Relaxed structures from a DFT study of these cases:
- atomic Cl on the Si-terminated NiSi2(111) surface; 2.0 Cl atoms/nm²
- subsurface interstitial Cl under the Si-terminated NiSi2(111) surface; 2.0 Cl atoms/nm²
- inward diffusion of Cl at the Si-terminated NiSi2(111) surface; 2.0 Cl atoms/nm²
- outward diffusion of Cl at the Si-terminated NiSi2(111) surface; 2.0 Cl atoms/nm²
- the transition state for diffusion of Cl into the Si-terminated NiSi2(111) surface; 2.0 Cl atoms/nm²

They can include metastable forms, forms that only their symmetry keeps from distorting, and reference structures, such as a clean host or a free molecule. Many lattices were held, and may come from another functional. Learned potentials proposed many of the starting structures, and made any amorphous part.

A slab (1 Cl, 16 Ni and 32 Si atoms), relaxed in rev-vdW-DF2 with the first 16 atoms held:
49
Lattice="7.6835 0 0 -3.8417 6.6541 0 0 0 24.5" pbc="T T F"
Si 0 2.218 5.5
Si 3.842 2.218 5.5
Si -1.921 5.545 5.5
Si 1.921 5.545 5.5
Ni 1.921 1.109 6.284
Ni 5.763 1.109 6.284
Ni 0 4.436 6.284
Ni 3.842 4.436 6.284
Si 0 0 7.068
Si 3.842 0 7.068
Si -1.921 3.327 7.068
Si 1.921 3.327 7.068
Si 1.921 1.109 8.637
Si 5.763 1.109 8.637
Si 0 4.436 8.637
Si 3.842 4.436 8.637
Ni 3.845 0.002 9.421
Ni 7.68 0.002 9.421
Ni 1.921 3.327 9.42
Ni 5.762 3.323 9.421
Si 0.001 2.219 10.223
Si 3.841 2.219 10.223
Si -1.921 5.545 10.214
Si 1.921 5.544 10.223
Si 3.846 0.003 11.78
Si 7.679 0.003 11.78
Si 1.921 3.327 11.782
Si 5.762 3.322 11.78
Ni 0.005 2.221 12.579
Ni 3.836 2.221 12.579
Ni -1.921 5.545 12.551
Ni 1.921 5.539 12.579
Si 1.921 1.104 13.348
Si -0.004 4.439 13.348
Si 3.846 4.439 13.348
Si 5.762 1.109 13.353
Si -1.922 5.545 14.929
Si -0.01 2.213 14.975
Si 3.851 2.213 14.975
Si 1.92 5.556 14.975
Ni 1.92 1.103 15.645
Ni -0.006 4.439 15.645
Ni 3.846 4.439 15.645
Ni 5.762 1.109 15.669
Si -1.921 3.335 16.417
Si 1.92 3.327 16.424
Si -3.835 6.65 16.417
Si -0.007 6.651 16.417
Cl 1.92 3.327 18.518

A slab (1 Cl, 16 Ni and 32 Si atoms), relaxed in rev-vdW-DF2 with the first 16 atoms held:
49
Lattice="7.6835 0 0 -3.8417 6.6541 0 0 0 24.5" pbc="T T F"
Si 0 2.218 5.5
Si 3.842 2.218 5.5
Si -1.921 5.545 5.5
Si 1.921 5.545 5.5
Ni 1.921 1.109 6.284
Ni 5.763 1.109 6.284
Ni 0 4.436 6.284
Ni 3.842 4.436 6.284
Si 0 0 7.068
Si 3.842 0 7.068
Si -1.921 3.327 7.068
Si 1.921 3.327 7.068
Si 1.921 1.109 8.637
Si 5.763 1.109 8.637
Si 0 4.436 8.637
Si 3.842 4.436 8.637
Ni 3.842 0 9.391
Ni 1.925 3.33 9.441
Ni 5.759 3.325 9.416
Ni 3.839 6.652 9.415
Si -0.001 2.217 10.216
Si 3.845 2.205 10.226
Si -1.913 5.549 10.2
Si 1.912 5.555 10.226
Si 0.009 0.003 11.801
Si -1.914 3.334 11.802
Si 1.926 3.331 11.823
Si -0.01 6.648 11.777
Ni 0.007 2.223 12.53
Ni -1.911 5.551 12.479
Ni 3.846 2.194 12.551
Ni 1.903 5.562 12.551
Si 3.84 4.435 13.283
Si 1.912 1.122 13.4
Si 5.774 1.116 13.383
Si 0.007 4.422 13.4
Si 0.021 2.231 14.96
Si 3.861 2.21 14.968
Si 1.922 5.567 14.97
Ni 3.848 4.44 15.537
Cl -1.815 5.606 15.472
Ni 5.785 1.123 15.69
Ni 1.928 1.207 15.796
Ni 0.088 4.393 15.796
Si 2.002 3.374 16.627
Si 7.512 0.008 16.753
Si 4.075 0.144 16.843
Si 5.683 3.176 16.754
Si 3.809 4.417 17.959

A slab (1 Cl, 16 Ni and 32 Si atoms), relaxed in rev-vdW-DF2 with the first 16 atoms held:
49
Lattice="7.6835 0 0 -3.8417 6.6541 0 0 0 24.5" pbc="T T F"
Si 0 2.218 5.5
Si 3.842 2.218 5.5
Si -1.921 5.545 5.5
Si 1.921 5.545 5.5
Ni 1.921 1.109 6.284
Ni 5.763 1.109 6.284
Ni 0 4.436 6.284
Ni 3.842 4.436 6.284
Si 0 0 7.068
Si 3.842 0 7.068
Si -1.921 3.327 7.068
Si 1.921 3.327 7.068
Si 1.921 1.109 8.637
Si 5.763 1.109 8.637
Si 0 4.436 8.637
Si 3.842 4.436 8.637
Ni 1.906 3.349 9.416
Ni -0.05 6.646 9.374
Ni 0.004 0.02 9.473
Ni -1.904 3.34 9.48
Si 0.015 2.23 10.248
Si 1.881 5.608 10.187
Si 4.001 2.107 10.284
Si -1.92 5.559 10.343
Si 2.11 2.603 11.599
Si 0.102 6.588 11.708
Si 0.275 0.264 11.919
Si -1.568 3.33 11.882
Cl 3.24 4.36 12.21
Ni -1.681 5.618 12.749
Ni 2.008 6.046 12.723
Ni 4.389 1.914 12.814
Ni 0.356 2.437 12.899
Si 2.277 1.132 13.629
Si 0.333 4.642 13.571
Si 6.3 1.249 13.801
Si 4.727 4.078 13.8
Si 2.265 5.674 15.149
Si -1.514 5.643 15.213
Si 4.203 2.182 15.252
Si 0.364 2.334 15.269
Ni 2.262 1.175 15.947
Ni 4.192 4.506 15.884
Ni 0.372 4.544 15.953
Ni 6.135 1.204 16.083
Si 2.289 3.419 16.628
Si 0.363 0.052 16.667
Si 4.224 0.065 16.744
Si -1.536 3.436 16.721

A slab (1 Cl, 16 Ni and 32 Si atoms), relaxed in rev-vdW-DF2 with the first 16 atoms held:
49
Lattice="7.6835 0 0 -3.8417 6.6541 0 0 0 24.5" pbc="T T F"
Si 0 2.218 5.5
Si 3.842 2.218 5.5
Si -1.921 5.545 5.5
Si 1.921 5.545 5.5
Ni 1.921 1.109 6.284
Ni 5.763 1.109 6.284
Ni 0 4.436 6.284
Ni 3.842 4.436 6.284
Si 0 0 7.068
Si 3.842 0 7.068
Si -1.921 3.327 7.068
Si 1.921 3.327 7.068
Si 1.921 1.109 8.637
Si 5.763 1.109 8.637
Si 0 4.436 8.637
Si 3.842 4.436 8.637
Ni 2.005 3.346 9.317
Ni 0.016 0.006 9.538
Ni 5.677 3.303 9.481
Ni -0.031 6.612 9.499
Si -0.019 2.217 9.768
Si 3.807 2.125 10.329
Si -1.985 5.501 10.434
Si 1.919 5.682 10.353
Cl 0.381 3.322 11.59
Si 2.524 3.761 11.674
Si -0.187 6.644 11.977
Si 7.509 0.119 12.078
Si 5.38 3.335 12.06
Ni 3.507 2.161 12.9
Ni -2.113 5.552 12.882
Ni 1.735 5.649 12.934
Ni -0.442 2.237 13.2
Si 1.602 1.154 13.714
Si 3.648 4.525 13.726
Si 5.399 1.14 13.772
Si -0.232 4.567 13.911
Si 3.6 2.335 15.287
Si -2.115 5.717 15.299
Si 1.694 5.691 15.334
Si -0.242 2.389 15.449
Ni 3.634 4.573 15.997
Ni 1.694 1.26 16.08
Ni 5.513 1.251 16.111
Ni -0.226 4.627 16.204
Si 7.448 0.121 16.78
Si 1.715 3.473 16.794
Si 5.512 3.467 16.805
Si 3.594 0.178 16.851

A slab (1 Cl, 16 Ni and 32 Si atoms), relaxed in rev-vdW-DF2 with the first 16 atoms held:
49
Lattice="7.6835 0 0 -3.8417 6.6541 0 0 0 24.5" pbc="T T F"
Si 0 2.218 5.5
Si 3.842 2.218 5.5
Si -1.921 5.545 5.5
Si 1.921 5.545 5.5
Ni 1.921 1.109 6.284
Ni 5.763 1.109 6.284
Ni 0 4.436 6.284
Ni 3.842 4.436 6.284
Si 0 0 7.068
Si 3.842 0 7.068
Si -1.921 3.327 7.068
Si 1.921 3.327 7.068
Si 1.921 1.109 8.637
Si 5.763 1.109 8.637
Si 0 4.436 8.637
Si 3.842 4.436 8.637
Ni 1.938 3.331 9.395
Ni 5.759 3.327 9.426
Ni 3.83 6.651 9.402
Ni 0.009 6.639 9.452
Si 0.013 2.22 10.199
Si -1.953 5.559 10.246
Si 3.84 2.211 10.258
Si 1.955 5.52 10.261
Si -0.039 0.071 11.792
Si 1.927 3.273 11.76
Si 5.688 3.388 11.796
Si 0.036 6.629 11.787
Ni -0.119 2.323 12.45
Ni 3.86 2.178 12.613
Ni 1.934 5.492 12.593
Ni -2.026 5.625 12.573
Si -0.08 4.519 13.316
Si 5.801 1.102 13.415
Si 3.797 4.336 13.483
Si 2.435 0.814 13.772
Cl 0.916 2.16 14.467
Si -1.99 5.278 14.929
Si 2.047 5.532 14.944
Si 4.068 2.021 15.277
Ni -0.011 4.514 15.658
Ni 6.139 1.047 15.761
Ni 3.798 4.259 15.881
Ni 2.572 0.418 16.067
Si -1.882 3.32 16.564
Si -3.532 6.512 16.565
Si 0.703 6.424 16.953
Si 1.818 4.181 17.12
Si 0.039 2.411 17.482

A slab (1 Cl, 16 Ni and 32 Si atoms), relaxed in rev-vdW-DF2 with the first 16 atoms held:
49
Lattice="7.6835 0 0 -3.8417 6.6541 0 0 0 24.5" pbc="T T F"
Si 0 2.218 5.5
Si 3.842 2.218 5.5
Si -1.921 5.545 5.5
Si 1.921 5.545 5.5
Ni 1.921 1.109 6.284
Ni 5.763 1.109 6.284
Ni 0 4.436 6.284
Ni 3.842 4.436 6.284
Si 0 0 7.068
Si 3.842 0 7.068
Si -1.921 3.327 7.068
Si 1.921 3.327 7.068
Si 1.921 1.109 8.637
Si 5.763 1.109 8.637
Si 0 4.436 8.637
Si 3.842 4.436 8.637
Ni 0.009 0.001 9.416
Ni -1.918 3.328 9.409
Ni 1.917 3.326 9.389
Ni 3.829 0 9.459
Si 0.009 2.219 10.214
Si 3.836 2.232 10.22
Si 1.925 5.542 10.198
Si -1.932 5.538 10.251
Si 0.009 0.011 11.802
Si -1.903 3.33 11.776
Si 1.915 3.326 11.766
Si 3.791 0.023 11.851
Ni 0.024 2.219 12.516
Ni 3.835 2.272 12.533
Ni 1.906 5.553 12.492
Ni -1.957 5.528 12.599
Si 5.777 1.155 13.255
Si 0.004 4.394 13.336
Si 1.903 1.146 13.446
Si 3.804 4.444 13.443
Si 1.914 5.577 14.815
Si 3.859 2.267 14.984
Si -1.913 5.356 14.982
Ni 5.871 1.18 15.474
Ni 0.049 4.358 15.596
Ni 2.263 0.796 15.658
Ni 3.739 4.482 15.826
Si 0.097 0.185 16.158
Si 5.765 3.288 16.389
Si 0.371 6.635 16.602
Si 1.779 4.664 17.191
Si -0.175 3.565 18.062
Cl 0.496 1.434 18.391

A slab (1 Cl, 16 Ni and 32 Si atoms), relaxed in rev-vdW-DF2 with the first 16 atoms held:
49
Lattice="7.6835 0 0 -3.8417 6.6541 0 0 0 24.5" pbc="T T F"
Si 0 2.218 5.5
Si 3.842 2.218 5.5
Si -1.921 5.545 5.5
Si 1.921 5.545 5.5
Ni 1.921 1.109 6.284
Ni 5.763 1.109 6.284
Ni 0 4.436 6.284
Ni 3.842 4.436 6.284
Si 0 0 7.068
Si 3.842 0 7.068
Si -1.921 3.327 7.068
Si 1.921 3.327 7.068
Si 1.921 1.109 8.637
Si 5.763 1.109 8.637
Si 0 4.436 8.637
Si 3.842 4.436 8.637
Ni 1.95 3.336 9.381
Ni 5.743 3.343 9.434
Ni 0.011 6.638 9.443
Ni 3.84 6.645 9.422
Si 0.007 2.229 10.15
Si 3.841 2.197 10.263
Si 1.95 5.524 10.275
Si -1.94 5.564 10.283
Si 1.934 3.282 11.716
Si 7.616 0.028 11.825
Si 5.658 3.39 11.819
Si 0.019 6.602 11.777
Ni -0.15 2.317 12.373
Ni 3.869 2.135 12.628
Ni 1.867 5.454 12.626
Ni -2.039 5.594 12.654
Si 5.814 1.046 13.443
Si 3.782 4.35 13.429
Si -0.124 4.509 13.43
Si 2.542 0.69 13.842
Cl 1.027 2.182 14.141
Si 1.95 5.388 15.044
Si -1.896 5.402 15.231
Si 3.995 2.018 15.279
Ni 3.849 4.243 15.734
Ni 5.943 0.924 15.799
Ni 0.031 4.374 15.892
Si 0.136 2.08 16.229
Ni 2.148 0.882 16.355
Si 5.743 3.243 16.694
Si 3.913 6.344 16.741
Si 0.279 6.486 16.749
Si 2.071 3.374 16.986

A slab (1 Cl, 16 Ni and 32 Si atoms), relaxed in rev-vdW-DF2 with the first 16 atoms held:
49
Lattice="7.6835 0 0 -3.8417 6.6541 0 0 0 24.5" pbc="T T F"
Si 0 2.218 5.5
Si 3.842 2.218 5.5
Si -1.921 5.545 5.5
Si 1.921 5.545 5.5
Ni 1.921 1.109 6.284
Ni 5.763 1.109 6.284
Ni 0 4.436 6.284
Ni 3.842 4.436 6.284
Si 0 0 7.068
Si 3.842 0 7.068
Si -1.921 3.327 7.068
Si 1.921 3.327 7.068
Si 1.921 1.109 8.637
Si 5.763 1.109 8.637
Si 0 4.436 8.637
Si 3.842 4.436 8.637
Ni -1.92 3.331 9.414
Ni 1.92 3.331 9.414
Ni 0 6.65 9.443
Ni 3.841 6.652 9.392
Si 0 2.208 10.198
Si 3.842 2.221 10.214
Si -1.933 5.549 10.227
Si 1.933 5.548 10.228
Si -0.001 0.01 11.779
Si -1.915 3.32 11.799
Si 1.919 3.319 11.799
Si 0.001 6.651 11.826
Ni 0.002 2.206 12.475
Ni 3.845 2.217 12.527
Ni -1.942 5.554 12.552
Ni 1.942 5.553 12.554
Si 0.001 4.433 13.284
Si 1.943 1.114 13.396
Si 5.748 1.114 13.399
Si 3.842 4.427 13.386
Si 3.844 2.198 14.958
Si -1.935 5.525 14.967
Si 1.931 5.53 14.973
Cl 0.009 2.068 15.471
Ni -0.003 4.411 15.536
Ni 3.836 4.416 15.692
Ni 2.013 1.046 15.792
Ni 5.678 1.056 15.794
Si 0.005 6.548 16.627
Si 2.011 3.467 16.749
Si 5.668 3.465 16.741
Si 3.875 6.378 16.858
Si -0.007 4.453 17.956

A slab (1 Cl, 16 Ni and 32 Si atoms), relaxed in rev-vdW-DF2 with the first 16 atoms held:
49
Lattice="7.6835 0 0 -3.8417 6.6541 0 0 0 24.5" pbc="T T F"
Si 0 2.218 5.5
Si 3.842 2.218 5.5
Si -1.921 5.545 5.5
Si 1.921 5.545 5.5
Ni 1.921 1.109 6.284
Ni 5.763 1.109 6.284
Ni 0 4.436 6.284
Ni 3.842 4.436 6.284
Si 0 0 7.068
Si 3.842 0 7.068
Si -1.921 3.327 7.068
Si 1.921 3.327 7.068
Si 1.921 1.109 8.637
Si 5.763 1.109 8.637
Si 0 4.436 8.637
Si 3.842 4.436 8.637
Ni 0 0.005 9.392
Ni 1.922 3.323 9.417
Ni 5.761 3.324 9.417
Ni 0 6.652 9.45
Si -0.001 2.211 10.208
Si 3.841 2.216 10.239
Si -1.936 5.545 10.215
Si 1.937 5.546 10.214
Si -0.001 0.02 11.778
Si 3.842 0.01 11.848
Si 1.927 3.306 11.794
Si 5.753 3.308 11.794
Ni -0.003 2.216 12.508
Ni -1.965 5.55 12.52
Ni 1.964 5.547 12.519
Ni 3.84 2.222 12.57
Si -0.001 4.435 13.176
Si 1.866 1.107 13.422
Si 5.813 1.104 13.418
Si 3.84 4.418 13.383
Si -1.937 5.34 14.949
Si 1.942 5.34 14.949
Si 3.844 2.049 14.971
Ni 0.001 4.171 15.34
Ni 2.022 0.864 15.683
Ni 5.668 0.865 15.68
Ni 3.844 4.236 15.694
Si 0.003 0.023 16.414
Si 1.845 3.085 16.377
Si 5.841 3.085 16.378
Si 0.004 6.305 16.508
Si 0.002 4.048 17.712
Cl 3.833 6.21 18.469

A slab (1 Cl, 16 Ni and 32 Si atoms), relaxed in rev-vdW-DF2 with the first 16 atoms held:
49
Lattice="7.6835 0 0 -3.8417 6.6541 0 0 0 24.5" pbc="T T F"
Si 0 2.218 5.5
Si 3.842 2.218 5.5
Si -1.921 5.545 5.5
Si 1.921 5.545 5.5
Ni 1.921 1.109 6.284
Ni 5.763 1.109 6.284
Ni 0 4.436 6.284
Ni 3.842 4.436 6.284
Si 0 0 7.068
Si 3.842 0 7.068
Si -1.921 3.327 7.068
Si 1.921 3.327 7.068
Si 1.921 1.109 8.637
Si 5.763 1.109 8.637
Si 0 4.436 8.637
Si 3.842 4.436 8.637
Ni 0.017 0.018 9.405
Ni 1.924 3.328 9.411
Ni 5.758 3.309 9.429
Ni 0.028 6.632 9.482
Si 0.026 2.254 10.253
Si 3.83 2.265 10.255
Si -2.023 5.462 10.3
Si 1.981 5.529 10.326
Si 3.27 0.221 11.622
Si 0.003 0.121 11.718
Si 5.716 3.237 11.783
Si 2.031 3.293 11.844
Ni 0.091 2.239 12.601
Ni 3.917 2.081 12.727
Ni 2.434 5.428 12.738
Ni -2.356 5.375 12.753
Cl 0.343 5.638 13.155
Si 1.857 1.007 13.497
Si 5.944 1.041 13.467
Si -0.699 3.872 13.844
Si 3.804 4.079 13.855
Si 3.961 1.879 15.146
Si 0.098 1.867 15.199
Si 2.086 5.139 15.338
Si -1.982 5.219 15.336
Ni 5.882 0.74 15.799
Ni 2.023 0.79 15.803
Ni 0.06 4.069 15.975
Ni 3.937 4.017 16.178
Si 0.093 6.327 16.586
Si 1.97 2.937 16.709
Si 5.843 2.882 16.748
Si 3.911 6.321 16.776

A slab (1 Cl, 16 Ni and 32 Si atoms), relaxed in rev-vdW-DF2 with the first 16 atoms held:
49
Lattice="7.6835 0 0 -3.8417 6.6541 0 0 0 24.5" pbc="T T F"
Si 0 2.218 5.5
Si 3.842 2.218 5.5
Si -1.921 5.545 5.5
Si 1.921 5.545 5.5
Ni 1.921 1.109 6.284
Ni 5.763 1.109 6.284
Ni 0 4.436 6.284
Ni 3.842 4.436 6.284
Si 0 0 7.068
Si 3.842 0 7.068
Si -1.921 3.327 7.068
Si 1.921 3.327 7.068
Si 1.921 1.109 8.637
Si 5.763 1.109 8.637
Si 0 4.436 8.637
Si 3.842 4.436 8.637
Ni 0.019 0.015 9.433
Ni 3.812 0.01 9.382
Ni 1.921 3.318 9.422
Ni 5.752 3.31 9.442
Si 1.915 5.556 10.15
Si 0.019 2.235 10.286
Si 3.813 2.196 10.277
Si -1.921 5.524 10.262
Si -0.009 6.608 11.715
Si 0.107 0.061 11.819
Si 5.748 3.273 11.777
Si 1.994 3.351 11.826
Ni 2.076 5.641 12.374
Ni 3.907 2.122 12.628
Ni -1.944 5.46 12.627
Ni 0.125 2.263 12.657
Si 1.987 1.02 13.428
Si 5.893 1.179 13.436
Si 3.795 4.372 13.445
Si -0.625 4.009 13.844
Cl 0.893 5.497 14.136
Si 3.812 2.056 15.045
Si -0.03 2.07 15.238
Si -2.076 5.34 15.279
Ni 1.909 0.912 15.731
Ni 3.661 4.246 15.803
Ni 5.726 1.04 15.899
Si 1.781 5.402 16.218
Ni -0.229 4.203 16.365
Si 1.848 3.012 16.74
Si 5.481 3.152 16.748
Si 3.856 6.564 16.692
Si 3.684 0.03 16.985
